Relaxed point defects in V2FeB2 (P4/mbm)

Each is one defect in a periodic cell, named by the atoms that it adds and removes. Nearby atoms may have rearranged, and its site needn't be the most stable one. Unless it was free, the lattice is the bulk crystal's, which may come from another functional.

Cu in place of one V atom (B32CuFe16V31), relaxed in r2SCAN:
80
Lattice="5.56 5.56 -6.0644 5.56 -5.56 -6.0644 -5.56 -5.56 -6.0644" pbc="T T T"
V 3.775 -6.541 -15.167
V 4.578 -3.764 -15.159
B 2.156 -6.186 -13.669
B 3.4 -4.942 -13.643
B 6.184 -3.406 -13.635
Fe 2.778 -2.782 -13.635
Fe 8.345 -2.774 -13.644
B 4.935 -2.157 -13.635
Cu 0.99 -7.351 -12.128
V 3.752 -6.564 -12.128
V 1.777 -4.589 -12.128
V 4.563 -3.778 -12.128
V 0.994 -1.786 -12.128
V 6.554 -1.787 -12.128
V 3.771 -0.985 -12.128
V 9.34 -0.978 -12.128
B 0.625 -8.976 -10.597
B -0.635 -7.716 -10.597
B 2.156 -6.185 -10.587
Fe -0.002 -5.557 -10.597
B 3.4 -4.942 -10.613
B 0.625 -3.402 -10.612
B 6.184 -3.406 -10.62
Fe 2.778 -2.782 -10.621
Fe 8.345 -2.774 -10.612
B -0.62 -2.155 -10.611
B 4.935 -2.157 -10.62
B 2.157 -0.618 -10.615
B 7.725 -0.616 -10.617
Fe 0.007 0.001 -10.608
Fe 5.567 0.003 -10.612
B 3.41 0.625 -10.613
B 8.974 0.633 -10.616
V 0.997 -7.344 -9.069
V -1.792 -6.551 -9.087
V 3.775 -6.541 -9.089
V 1.8 -4.566 -9.089
V -0.986 -3.768 -9.095
V 4.578 -3.763 -9.097
V 0.992 -1.79 -9.095
V 6.557 -1.784 -9.121
V 3.768 -0.991 -9.104
V 1.79 0.986 -9.087
V 7.36 0.994 -9.102
V 4.574 1.792 -9.095
B -3.403 -6.178 -7.576
B 2.165 -6.176 -7.574
Fe 0.007 -5.557 -7.579
B -2.151 -4.935 -7.578
B 3.414 -4.927 -7.575
B 0.627 -3.401 -7.58
B 6.185 -3.416 -7.593
Fe -2.776 -2.783 -7.594
Fe 2.782 -2.775 -7.583
B -0.621 -2.156 -7.579
B 4.926 -2.156 -7.593
B 2.164 -0.625 -7.576
Fe -0.001 -0.003 -7.57
Fe 5.558 0.002 -7.594
B 3.407 0.628 -7.578
B 6.186 2.158 -7.579
B 4.94 3.405 -7.58
V 1.803 -4.561 -6.063
V -3.759 -4.547 -6.063
V -0.98 -3.772 -6.063
V 4.596 -3.745 -6.063
V 0.996 -1.788 -6.063
V 3.794 -0.981 -6.063
V 1.796 0.99 -6.063
V 4.57 1.799 -6.063
B 2.164 -0.625 -4.551
Fe -0.001 -0.003 -4.556
B 0.627 -3.401 -4.546
Fe -2.776 -2.784 -4.532
Fe 2.782 -2.775 -4.544
B -0.621 -2.156 -4.548
B 3.407 0.628 -4.549
V 0.992 -1.79 -3.031
V 1.79 0.986 -3.039
Fe 0.007 0.001 -1.518

Cu in place of one Fe atom (B32CuFe15V32, net moment 2.2 μB), relaxed in r2SCAN:
80
Lattice="5.56 5.56 -6.0644 5.56 -5.56 -6.0644 -5.56 -5.56 -6.0644" pbc="T T T"
V 3.764 -6.554 -15.147
V 4.568 -3.759 -15.147
B 2.16 -6.181 -13.643
B 3.406 -4.933 -13.641
B 6.188 -3.401 -13.641
Fe 2.783 -2.778 -13.644
B 4.94 -2.156 -13.642
V 0.993 -7.345 -12.126
V 3.773 -6.547 -12.127
V 1.792 -4.565 -12.126
V 4.575 -3.768 -12.127
V 0.998 -1.797 -12.14
V 6.557 -1.787 -12.126
V 3.776 -0.989 -12.126
V 9.325 -0.994 -12.14
B 0.635 -8.949 -10.612
Fe 2.783 -8.335 -10.611
B -0.62 -7.721 -10.612
B 2.16 -6.18 -10.612
Fe 0.003 -5.558 -10.612
B 3.406 -4.933 -10.612
B 0.626 -3.396 -10.612
B 6.188 -3.401 -10.612
Fe 2.786 -2.778 -10.611
B -0.629 -2.168 -10.612
B 4.942 -2.155 -10.612
B 2.173 -0.63 -10.612
B 7.725 -0.621 -10.612
Cu 0.003 0.002 -10.611
Fe 5.563 0.002 -10.612
B 3.401 0.625 -10.611
B 8.954 0.634 -10.612
V 0.993 -7.345 -9.097
V -1.786 -6.552 -9.097
V 3.773 -6.547 -9.096
V 1.792 -4.565 -9.097
V -0.987 -3.771 -9.097
V 4.575 -3.768 -9.096
V 0.999 -1.797 -9.083
V 6.557 -1.787 -9.097
V 3.776 -0.989 -9.097
V 1.802 0.997 -9.083
V 7.35 0.992 -9.097
V 4.57 1.791 -9.097
B -3.4 -6.183 -7.582
B 2.161 -6.181 -7.58
Fe 0.003 -5.558 -7.579
B -2.154 -4.935 -7.58
B 3.406 -4.933 -7.582
B 0.626 -3.401 -7.578
B 6.188 -3.401 -7.582
Fe -2.777 -2.778 -7.579
Fe 2.783 -2.778 -7.579
B -0.622 -2.156 -7.576
B 4.94 -2.156 -7.58
B 2.161 -0.623 -7.577
Fe 0.003 0.002 -7.588
Fe 5.563 0.002 -7.579
B 3.406 0.625 -7.578
B 6.186 2.159 -7.58
Fe 2.783 2.782 -7.58
B 4.938 3.405 -7.582
V -3.758 -4.563 -6.075
V 1.79 -4.568 -6.062
V -0.99 -3.769 -6.062
V 4.568 -3.76 -6.075
V 0.991 -1.788 -6.063
V 3.774 -0.992 -6.062
V 1.793 0.99 -6.063
V 4.573 1.789 -6.062
B 0.625 -3.402 -4.547
Fe 2.78 -2.779 -4.547
B -0.623 -2.155 -4.547
B 2.16 -0.624 -4.547
Fe 0.003 0.002 -4.547
B 3.406 0.623 -4.547
Fe 2.784 2.779 -4.547
V 0.991 -1.788 -3.032
V 1.793 0.99 -3.032
Fe 0.003 0.002 -1.507

Cu in place of one B atom (B31CuFe16V32), relaxed in r2SCAN:
80
Lattice="5.56 5.56 -6.0644 5.56 -5.56 -6.0644 -5.56 -5.56 -6.0644" pbc="T T T"
Fe 5.56 -5.558 -16.676
V 3.769 -6.548 -15.159
V 4.567 -3.775 -15.163
B 3.411 -4.931 -13.652
Fe 2.785 -2.773 -13.655
B 2.163 -6.178 -13.623
B 6.179 -3.418 -13.632
B 4.923 -2.162 -13.632
V 0.937 -7.404 -12.192
V 3.847 -6.542 -12.175
V 1.799 -4.494 -12.175
V 4.584 -3.758 -12.128
V 0.988 -1.782 -12.127
V 6.556 -1.786 -12.13
V 3.772 -0.99 -12.131
V 9.329 -0.988 -12.129
B 0.633 -8.96 -10.611
B -0.618 -7.709 -10.611
Cu 2.119 -6.222 -10.611
Fe -0.093 -5.527 -10.611
B 3.503 -4.838 -10.612
B 0.625 -3.405 -10.611
B 6.194 -3.395 -10.612
Fe 2.785 -2.764 -10.611
Fe 8.341 -2.776 -10.611
B -0.623 -2.152 -10.612
B 4.946 -2.148 -10.612
B 2.158 -0.632 -10.611
B 7.719 -0.623 -10.612
Fe 5.565 0 -10.611
B 3.415 0.603 -10.612
B 8.963 0.621 -10.612
V -1.797 -6.547 -9.096
V -0.996 -3.762 -9.095
V 4.584 -3.758 -9.095
V 0.988 -1.782 -9.096
V 6.556 -1.786 -9.093
V 3.772 -0.99 -9.092
V 1.795 0.982 -9.096
V 7.354 0.987 -9.094
V 4.579 1.783 -9.095
V 0.937 -7.404 -9.031
V 3.847 -6.542 -9.048
V 1.799 -4.494 -9.048
B -3.403 -6.184 -7.579
B 2.163 -6.178 -7.6
Fe 0.003 -5.559 -7.586
B -2.155 -4.936 -7.579
B 3.411 -4.931 -7.571
B 0.623 -3.395 -7.572
B 6.179 -3.418 -7.591
Fe -2.778 -2.779 -7.573
Fe 2.785 -2.773 -7.569
B -0.613 -2.158 -7.586
B 4.923 -2.162 -7.591
B 2.157 -0.624 -7.579
Fe 0.009 0.004 -7.59
Fe 5.563 0.001 -7.573
B 3.405 0.623 -7.579
B 6.183 2.165 -7.586
Fe 2.782 2.781 -7.586
B 4.947 3.402 -7.572
V -3.765 -4.578 -6.062
V 1.794 -4.573 -6.064
V -0.981 -3.777 -6.064
V 4.567 -3.775 -6.06
V 0.999 -1.793 -6.062
V 3.763 -0.987 -6.062
V 1.792 0.991 -6.067
V 4.564 1.798 -6.064
B 0.63 -3.404 -4.547
Fe -2.746 -2.874 -4.547
Fe 2.784 -2.782 -4.547
B -0.624 -2.156 -4.547
B 2.15 -0.624 -4.547
Fe 0.017 0.004 -4.547
B 3.384 0.633 -4.547
V 0.999 -1.793 -3.032
V 1.792 0.991 -3.028
Fe 0.009 0.004 -1.504

Ge in place of one V atom (B32Fe16GeV31), relaxed in r2SCAN:
80
Lattice="5.56 5.56 -6.0644 5.56 -5.56 -6.0644 -5.56 -5.56 -6.0644" pbc="T T T"
V 3.775 -6.548 -15.171
V 4.569 -3.771 -15.153
B 2.179 -6.161 -13.71
B 3.409 -4.931 -13.653
Fe 2.765 -8.329 -13.645
B 6.181 -3.411 -13.634
Fe 2.775 -2.78 -13.636
B 4.929 -2.159 -13.634
Ge 1.04 -7.3 -12.129
V 3.764 -6.537 -12.129
V 1.803 -4.576 -12.129
V 4.565 -3.775 -12.129
V 0.989 -1.79 -12.129
V 6.55 -1.79 -12.129
V 3.763 -0.981 -12.129
V 9.339 -0.981 -12.129
B 0.603 -9.002 -10.564
Fe 2.765 -8.329 -10.613
B -0.662 -7.737 -10.564
Fe 0.011 -5.575 -10.613
B 3.409 -4.931 -10.604
B 0.623 -3.404 -10.61
B 6.181 -3.411 -10.624
Fe 2.775 -2.78 -10.621
B -0.623 -2.16 -10.614
B 4.929 -2.159 -10.624
B 2.151 -0.618 -10.616
B 7.722 -0.618 -10.622
Fe 0 -0.006 -10.61
Fe 5.558 0.004 -10.626
B 3.399 0.63 -10.615
B 8.967 0.627 -10.614
B 2.179 -6.161 -10.547
V -1.793 -6.549 -9.087
V 3.775 -6.548 -9.086
V 1.792 -4.565 -9.086
V -0.994 -3.774 -9.097
V 4.569 -3.771 -9.105
V 0.989 -1.791 -9.097
V 6.554 -1.786 -9.149
V 3.767 -0.989 -9.106
V 1.791 0.987 -9.087
V 7.352 0.995 -9.107
V 4.566 1.786 -9.097
V 0.994 -7.346 -9.045
B -3.409 -6.178 -7.577
B 2.162 -6.178 -7.571
Fe -0.002 -5.556 -7.567
B -2.161 -4.93 -7.578
B 3.407 -4.933 -7.579
B 0.62 -3.403 -7.579
B 6.163 -3.442 -7.629
Fe 2.774 -2.78 -7.583
B -0.624 -2.157 -7.583
B 4.898 -2.177 -7.629
B 2.162 -0.629 -7.577
Fe 0 -0.005 -7.572
Fe 5.571 -0.015 -7.58
B 3.41 0.619 -7.578
B 6.183 2.156 -7.583
Fe 2.784 2.778 -7.567
B 4.937 3.4 -7.579
V -3.785 -4.551 -6.064
V 1.799 -4.561 -6.064
V -0.992 -3.765 -6.064
V 4.585 -3.755 -6.064
V 0.99 -1.791 -6.064
V 3.789 -1.005 -6.064
V 1.799 0.983 -6.064
V 4.575 1.788 -6.064
B 2.162 -0.629 -4.551
Fe 0 -0.005 -4.557
B 3.41 0.619 -4.551
Fe 2.784 2.778 -4.562
B 0.62 -3.403 -4.55
Fe 2.774 -2.78 -4.546
B -0.624 -2.157 -4.546
V 0.989 -1.791 -3.032
V 1.791 0.987 -3.042
Fe 0 -0.006 -1.519

Ge in place of one Fe atom (B32Fe15GeV32, net moment 2.6 μB), relaxed in r2SCAN:
80
Lattice="5.56 5.56 -6.0644 5.56 -5.56 -6.0644 -5.56 -5.56 -6.0644" pbc="T T T"
V 3.757 -6.557 -15.138
V 4.564 -3.751 -15.138
B 2.16 -6.182 -13.64
B 3.405 -4.933 -13.637
B 6.188 -3.4 -13.637
Fe 2.783 -2.778 -13.644
B 4.939 -2.155 -13.64
V 0.993 -7.345 -12.13
V 3.773 -6.548 -12.125
V 1.792 -4.566 -12.127
V 4.573 -3.768 -12.125
V 1.002 -1.805 -12.15
V 6.555 -1.787 -12.127
V 3.777 -0.988 -12.13
V 9.317 -0.997 -12.15
B 0.654 -8.913 -10.612
B -0.618 -7.718 -10.612
B 2.159 -6.18 -10.612
Fe 0.003 -5.558 -10.611
B 3.404 -4.932 -10.611
B 0.625 -3.399 -10.612
B 6.189 -3.399 -10.612
Fe 2.786 -2.782 -10.612
B -0.648 -2.204 -10.612
B 4.942 -2.154 -10.612
B 2.209 -0.649 -10.612
B 7.723 -0.62 -10.612
Ge 0.003 0.002 -10.612
Fe 5.563 0.002 -10.611
B 3.404 0.623 -10.612
B 8.917 0.653 -10.612
V 0.993 -7.345 -9.093
V -1.786 -6.55 -9.096
V 3.773 -6.548 -9.098
V 1.792 -4.566 -9.096
V -0.986 -3.772 -9.093
V 4.573 -3.768 -9.098
V 1.002 -1.805 -9.073
V 6.555 -1.787 -9.096
V 3.777 -0.988 -9.093
V 1.81 1.001 -9.073
V 7.349 0.991 -9.093
V 4.571 1.791 -9.096
B -3.399 -6.183 -7.586
B 2.16 -6.182 -7.583
Fe 0.003 -5.558 -7.579
B -2.153 -4.934 -7.583
B 3.405 -4.933 -7.586
B 0.627 -3.402 -7.576
B 6.188 -3.4 -7.586
Fe -2.777 -2.778 -7.58
Fe 2.783 -2.778 -7.579
B -0.622 -2.157 -7.572
B 4.939 -2.155 -7.583
B 2.162 -0.623 -7.572
Fe 0.003 0.002 -7.58
Fe 5.563 0.002 -7.579
B 3.407 0.626 -7.576
B 6.187 2.158 -7.583
Fe 2.783 2.782 -7.579
B 4.938 3.403 -7.586
V -3.75 -4.559 -6.085
V 1.79 -4.569 -6.066
V -0.989 -3.769 -6.063
V 4.565 -3.752 -6.085
V 0.993 -1.789 -6.061
V 3.774 -0.991 -6.063
V 1.793 0.992 -6.061
V 4.573 1.788 -6.066
B 0.624 -3.402 -4.547
Fe -2.773 -2.776 -4.547
Fe 2.78 -2.774 -4.547
B -0.623 -2.157 -4.547
B 2.162 -0.624 -4.547
Fe 0.003 0.002 -4.547
B 3.407 0.623 -4.547
Fe 2.779 2.779 -4.547
V 0.993 -1.788 -3.034
V 1.793 0.992 -3.034
Fe 0.003 0.002 -1.515

Ge in place of one B atom (B31Fe16GeV32), relaxed in r2SCAN:
80
Lattice="5.56 5.56 -6.0644 5.56 -5.56 -6.0644 -5.56 -5.56 -6.0644" pbc="T T T"
Fe 5.558 -5.559 -16.677
V 3.769 -6.551 -15.169
V 4.563 -3.777 -15.167
B 2.16 -6.18 -13.655
B 3.409 -4.931 -13.663
Fe 2.78 -2.771 -13.66
B 6.173 -3.425 -13.626
B 4.915 -2.167 -13.626
V 0.926 -7.414 -12.231
V 3.849 -6.545 -12.197
V 1.795 -4.491 -12.197
V 4.582 -3.758 -12.138
V 0.99 -1.785 -12.127
V 6.55 -1.79 -12.123
V 3.767 -0.99 -12.129
V 9.329 -0.991 -12.121
B 0.62 -8.972 -10.613
B -0.632 -7.72 -10.613
Ge 2.1 -6.24 -10.613
Fe -0.097 -5.53 -10.613
B 3.517 -4.823 -10.613
B 0.624 -3.402 -10.613
B 6.189 -3.4 -10.613
Fe 2.784 -2.76 -10.613
Fe 8.339 -2.779 -10.613
B -0.622 -2.155 -10.613
B 4.94 -2.151 -10.613
B 2.154 -0.63 -10.613
B 7.716 -0.624 -10.613
Fe 5.561 -0.001 -10.613
B 3.41 0.604 -10.613
B 8.961 0.621 -10.613
V -1.797 -6.549 -9.095
V -0.992 -3.768 -9.096
V 4.582 -3.758 -9.087
V 0.99 -1.785 -9.099
V 6.55 -1.79 -9.102
V 3.767 -0.99 -9.096
V 1.79 0.983 -9.095
V 7.349 0.989 -9.104
V 4.572 1.788 -9.096
V 0.926 -7.414 -8.995
V 3.849 -6.545 -9.028
V 1.795 -4.491 -9.028
B -3.405 -6.185 -7.58
B 2.16 -6.18 -7.57
Fe -0.002 -5.56 -7.573
B -2.157 -4.937 -7.58
B 3.409 -4.931 -7.562
B 0.621 -3.396 -7.569
B 6.173 -3.425 -7.599
Fe -2.78 -2.782 -7.588
Fe 2.78 -2.771 -7.565
B -0.616 -2.159 -7.592
B 4.915 -2.167 -7.599
B 2.155 -0.625 -7.58
Fe 0.009 0 -7.596
Fe 5.558 0 -7.588
B 3.403 0.623 -7.58
B 6.181 2.164 -7.592
Fe 2.78 2.778 -7.573
B 4.944 3.401 -7.569
V -3.769 -4.577 -6.066
V 1.789 -4.571 -6.056
V -0.988 -3.772 -6.065
V 4.563 -3.777 -6.058
V 0.995 -1.79 -6.062
V 3.763 -0.989 -6.066
V 1.79 0.987 -6.065
V 4.568 1.792 -6.065
B 0.625 -3.402 -4.548
Fe -2.75 -2.877 -4.548
Fe 2.781 -2.782 -4.548
B -0.622 -2.156 -4.548
B 2.15 -0.626 -4.548
Fe 0.02 0.004 -4.548
B 3.384 0.63 -4.548
V 0.995 -1.79 -3.034
V 1.79 0.987 -3.032
Fe 0.009 0 -1.501

Li in place of one V atom (B32Fe16LiV31), relaxed in r2SCAN:
80
Lattice="5.56 5.56 -6.0644 5.56 -5.56 -6.0644 -5.56 -5.56 -6.0644" pbc="T T T"
V 3.776 -6.541 -15.165
V 4.575 -3.766 -15.156
Fe 2.775 -8.334 -13.65
B 2.165 -6.176 -13.668
B 3.406 -4.935 -13.648
B 6.185 -3.404 -13.638
Fe 2.779 -2.78 -13.636
B 4.937 -2.156 -13.638
Li 0.993 -7.349 -12.128
V 3.755 -6.553 -12.128
V 1.788 -4.586 -12.128
V 4.566 -3.776 -12.128
V 0.993 -1.787 -12.128
V 6.555 -1.786 -12.128
V 3.772 -0.986 -12.128
V 9.338 -0.98 -12.128
B 0.62 -8.973 -10.601
Fe 2.776 -8.334 -10.605
B -0.631 -7.721 -10.601
B 2.165 -6.177 -10.587
Fe 0.007 -5.566 -10.605
B 3.406 -4.935 -10.607
B 0.625 -3.403 -10.612
B 6.185 -3.404 -10.617
Fe 2.78 -2.78 -10.619
B -0.62 -2.157 -10.611
B 4.937 -2.156 -10.617
B 2.156 -0.619 -10.614
B 7.724 -0.617 -10.614
Fe 0.004 -0.001 -10.607
Fe 5.566 0.003 -10.61
B 3.406 0.626 -10.613
B 8.972 0.631 -10.614
V 0.997 -7.344 -9.085
V -1.791 -6.553 -9.091
V 3.776 -6.541 -9.09
V 1.8 -4.565 -9.09
V -0.988 -3.769 -9.095
V 4.575 -3.766 -9.099
V 0.991 -1.79 -9.095
V 6.557 -1.784 -9.106
V 3.769 -0.993 -9.1
V 1.788 0.988 -9.091
V 7.36 0.995 -9.101
V 4.572 1.791 -9.095
B -3.404 -6.179 -7.577
B 2.164 -6.177 -7.577
Fe 0.006 -5.557 -7.581
B -2.154 -4.934 -7.577
B 3.412 -4.929 -7.577
B 0.625 -3.402 -7.579
B 6.18 -3.413 -7.589
Fe 2.781 -2.777 -7.584
B -0.622 -2.156 -7.579
B 4.929 -2.161 -7.589
B 2.163 -0.625 -7.577
Fe 0.001 -0.002 -7.572
Fe 5.568 -0.006 -7.586
B 3.407 0.624 -7.577
B 6.185 2.157 -7.579
Fe 2.784 2.784 -7.581
B 4.94 3.403 -7.579
V -3.767 -4.551 -6.063
V 1.801 -4.564 -6.063
V -0.985 -3.769 -6.063
V 4.598 -3.743 -6.063
V 0.995 -1.789 -6.063
V 3.79 -0.988 -6.063
V 1.796 0.99 -6.063
V 4.572 1.793 -6.063
Fe 0.001 -0.002 -4.555
B 0.625 -3.402 -4.547
Fe 2.781 -2.777 -4.543
B -0.622 -2.156 -4.547
B 2.163 -0.625 -4.55
B 3.407 0.624 -4.549
Fe 2.784 2.785 -4.545
V 0.991 -1.79 -3.031
V 1.788 0.988 -3.036
Fe 0.004 0 -1.519

Li in place of one Fe atom (B32Fe15LiV32, net moment 2.2 μB), relaxed in r2SCAN:
80
Lattice="5.56 5.56 -6.0644 5.56 -5.56 -6.0644 -5.56 -5.56 -6.0644" pbc="T T T"
V 3.767 -6.554 -15.158
V 4.568 -3.762 -15.158
B 2.163 -6.182 -13.646
B 3.408 -4.934 -13.645
B 6.187 -3.403 -13.645
Fe 2.783 -2.778 -13.644
B 4.94 -2.158 -13.646
V 0.994 -7.342 -12.126
V 3.776 -6.545 -12.131
V 1.794 -4.565 -12.127
V 4.576 -3.771 -12.131
V 0.999 -1.795 -12.129
V 6.556 -1.789 -12.127
V 3.78 -0.989 -12.126
V 9.327 -0.993 -12.129
B 0.637 -8.939 -10.611
Fe 2.786 -8.331 -10.612
B -0.619 -7.715 -10.612
B 2.163 -6.179 -10.612
Fe 0.003 -5.558 -10.612
B 3.409 -4.933 -10.612
B 0.625 -3.401 -10.611
B 6.188 -3.404 -10.612
Fe 2.79 -2.781 -10.612
B -0.631 -2.177 -10.612
B 4.942 -2.158 -10.612
B 2.182 -0.632 -10.611
B 7.72 -0.62 -10.611
Li 0.004 0.002 -10.611
Fe 5.563 0.002 -10.611
B 3.406 0.624 -10.611
B 8.944 0.635 -10.611
V 0.994 -7.341 -9.097
V -1.788 -6.552 -9.096
V 3.776 -6.545 -9.092
V 1.794 -4.565 -9.096
V -0.987 -3.775 -9.097
V 4.576 -3.771 -9.092
V 0.999 -1.795 -9.094
V 6.556 -1.789 -9.096
V 3.78 -0.989 -9.097
V 1.8 0.997 -9.094
V 7.346 0.992 -9.097
V 4.57 1.793 -9.096
B -3.402 -6.182 -7.579
B 2.163 -6.182 -7.577
Fe 0.003 -5.558 -7.579
B -2.157 -4.935 -7.577
B 3.408 -4.934 -7.578
B 0.627 -3.399 -7.581
B 6.187 -3.403 -7.579
Fe -2.777 -2.778 -7.58
Fe 2.783 -2.778 -7.579
B -0.621 -2.154 -7.58
B 4.94 -2.158 -7.577
B 2.158 -0.622 -7.58
Fe 0.003 0.002 -7.609
Fe 5.563 0.002 -7.579
B 3.403 0.625 -7.581
B 6.187 2.161 -7.577
Fe 2.783 2.782 -7.579
B 4.939 3.406 -7.578
V -3.76 -4.562 -6.065
V 1.786 -4.568 -6.062
V -0.99 -3.767 -6.063
V 4.568 -3.762 -6.065
V 0.99 -1.785 -6.067
V 3.772 -0.992 -6.063
V 1.79 0.989 -6.067
V 4.573 1.785 -6.062
B 0.624 -3.399 -4.547
Fe 2.776 -2.776 -4.547
B -0.622 -2.153 -4.547
B 2.158 -0.624 -4.547
Fe 0.003 0.002 -4.547
B 3.404 0.622 -4.547
Fe 2.781 2.775 -4.547
V 0.99 -1.785 -3.028
V 1.79 0.989 -3.028
Fe 0.003 0.002 -1.485

Li in place of one B atom (B31Fe16LiV32), relaxed in r2SCAN:
80
Lattice="5.56 5.56 -6.0644 5.56 -5.56 -6.0644 -5.56 -5.56 -6.0644" pbc="T T T"
Fe 5.557 -5.557 -16.677
V 3.765 -6.549 -15.155
V 4.564 -3.776 -15.165
B 2.16 -6.18 -13.597
B 3.408 -4.932 -13.648
B 6.178 -3.414 -13.636
Fe 2.78 -2.777 -13.648
B 4.926 -2.162 -13.636
V 0.941 -7.399 -12.186
V 3.826 -6.539 -12.151
V 1.801 -4.514 -12.151
V 4.582 -3.758 -12.126
V 0.985 -1.785 -12.127
V 6.556 -1.784 -12.133
V 3.771 -0.99 -12.132
V 9.325 -0.989 -12.135
B 0.643 -8.948 -10.613
B -0.608 -7.697 -10.613
Li 2.08 -6.26 -10.613
Fe -0.07 -5.538 -10.613
B 3.467 -4.873 -10.613
B 0.622 -3.416 -10.613
B 6.192 -3.395 -10.613
Fe 2.784 -2.77 -10.613
Fe 8.339 -2.776 -10.613
B -0.626 -2.154 -10.613
B 4.945 -2.148 -10.613
B 2.155 -0.632 -10.613
B 7.717 -0.623 -10.613
Fe 5.564 -0.001 -10.613
B 3.41 0.606 -10.613
B 8.961 0.621 -10.613
V -1.799 -6.55 -9.097
V 3.826 -6.539 -9.074
V 1.801 -4.514 -9.074
V -0.997 -3.763 -9.097
V 4.582 -3.758 -9.099
V 0.985 -1.785 -9.098
V 6.556 -1.784 -9.092
V 3.771 -0.99 -9.093
V 1.79 0.981 -9.097
V 7.351 0.985 -9.091
V 4.577 1.783 -9.097
V 0.941 -7.399 -9.04
B -3.406 -6.186 -7.58
B 2.16 -6.18 -7.629
Fe 0.001 -5.559 -7.591
B -2.158 -4.938 -7.58
B 3.408 -4.932 -7.578
B 0.624 -3.399 -7.578
B 6.178 -3.414 -7.589
Fe -2.779 -2.779 -7.569
Fe 2.78 -2.777 -7.577
B -0.619 -2.156 -7.583
B 4.926 -2.162 -7.589
B 2.154 -0.626 -7.58
Fe 0.003 0 -7.583
Fe 5.561 0.001 -7.569
B 3.402 0.622 -7.58
B 6.184 2.161 -7.583
Fe 2.781 2.781 -7.591
B 4.941 3.404 -7.578
V -3.77 -4.579 -6.063
V 1.791 -4.575 -6.07
V -0.983 -3.777 -6.064
V 4.564 -3.776 -6.06
V 0.995 -1.795 -6.063
V 3.761 -0.99 -6.063
V 1.79 0.991 -6.068
V 4.563 1.797 -6.064
B 0.626 -3.406 -4.548
Fe -2.758 -2.85 -4.548
Fe 2.783 -2.783 -4.548
B -0.636 -2.158 -4.548
B 2.148 -0.625 -4.548
Fe 0.01 0.004 -4.548
B 3.386 0.63 -4.548
V 0.995 -1.795 -3.034
V 1.79 0.991 -3.029
Fe 0.003 0 -1.513

Al in place of one V atom (AlB32Fe16V31), relaxed in r2SCAN:
80
Lattice="5.56 5.56 -6.0644 5.56 -5.56 -6.0644 -5.56 -5.56 -6.0644" pbc="T T T"
V 3.774 -6.546 -15.169
V 4.571 -3.769 -15.157
Fe 2.777 -8.336 -13.655
B 2.168 -6.172 -13.683
B 3.406 -4.934 -13.653
B 6.181 -3.408 -13.638
Fe 2.775 -2.782 -13.637
B 4.932 -2.159 -13.638
Al 1.006 -7.334 -12.129
V 3.755 -6.547 -12.129
V 1.793 -4.585 -12.129
V 4.564 -3.776 -12.129
V 0.989 -1.79 -12.129
V 6.551 -1.789 -12.129
V 3.765 -0.984 -12.129
V 9.336 -0.981 -12.129
B 0.615 -8.986 -10.585
Fe 2.777 -8.336 -10.603
B -0.646 -7.725 -10.585
B 2.168 -6.172 -10.575
Fe 0.004 -5.563 -10.603
B 3.406 -4.934 -10.605
B 0.623 -3.404 -10.612
B 6.181 -3.408 -10.62
Fe 2.775 -2.782 -10.621
B -0.623 -2.158 -10.613
B 4.932 -2.159 -10.62
B 2.152 -0.619 -10.615
B 7.721 -0.619 -10.617
Fe 0.001 -0.002 -10.61
Fe 5.56 0.002 -10.62
B 3.4 0.627 -10.614
B 8.967 0.627 -10.614
V 0.995 -7.345 -9.07
V -1.795 -6.552 -9.089
V 3.774 -6.546 -9.089
V 1.794 -4.566 -9.089
V -0.993 -3.773 -9.097
V 4.571 -3.769 -9.101
V 0.988 -1.792 -9.097
V 6.555 -1.785 -9.123
V 3.765 -0.992 -9.104
V 1.788 0.985 -9.089
V 7.354 0.994 -9.104
V 4.567 1.787 -9.097
B -3.408 -6.179 -7.578
B 2.161 -6.179 -7.576
Fe 0 -5.558 -7.573
B -2.16 -4.933 -7.579
B 3.407 -4.933 -7.579
B 0.622 -3.403 -7.58
B 6.174 -3.426 -7.608
Fe 2.778 -2.779 -7.583
B -0.624 -2.157 -7.582
B 4.914 -2.165 -7.608
B 2.161 -0.628 -7.578
Fe -0.002 -0.005 -7.572
Fe 5.564 -0.003 -7.591
B 3.407 0.62 -7.579
B 6.183 2.156 -7.582
Fe 2.782 2.78 -7.573
B 4.937 3.402 -7.58
V -3.778 -4.552 -6.064
V 1.799 -4.564 -6.064
V -0.99 -3.768 -6.064
V 4.588 -3.752 -6.064
V 0.99 -1.791 -6.064
V 3.788 -0.998 -6.064
V 1.796 0.985 -6.064
V 4.572 1.79 -6.064
B 2.161 -0.628 -4.551
Fe -0.002 -0.005 -4.556
B 3.407 0.62 -4.55
Fe 2.782 2.78 -4.556
B 0.622 -3.403 -4.549
Fe 2.778 -2.779 -4.546
B -0.624 -2.157 -4.547
V 0.988 -1.792 -3.032
V 1.788 0.985 -3.04
Fe 0.001 -0.002 -1.518
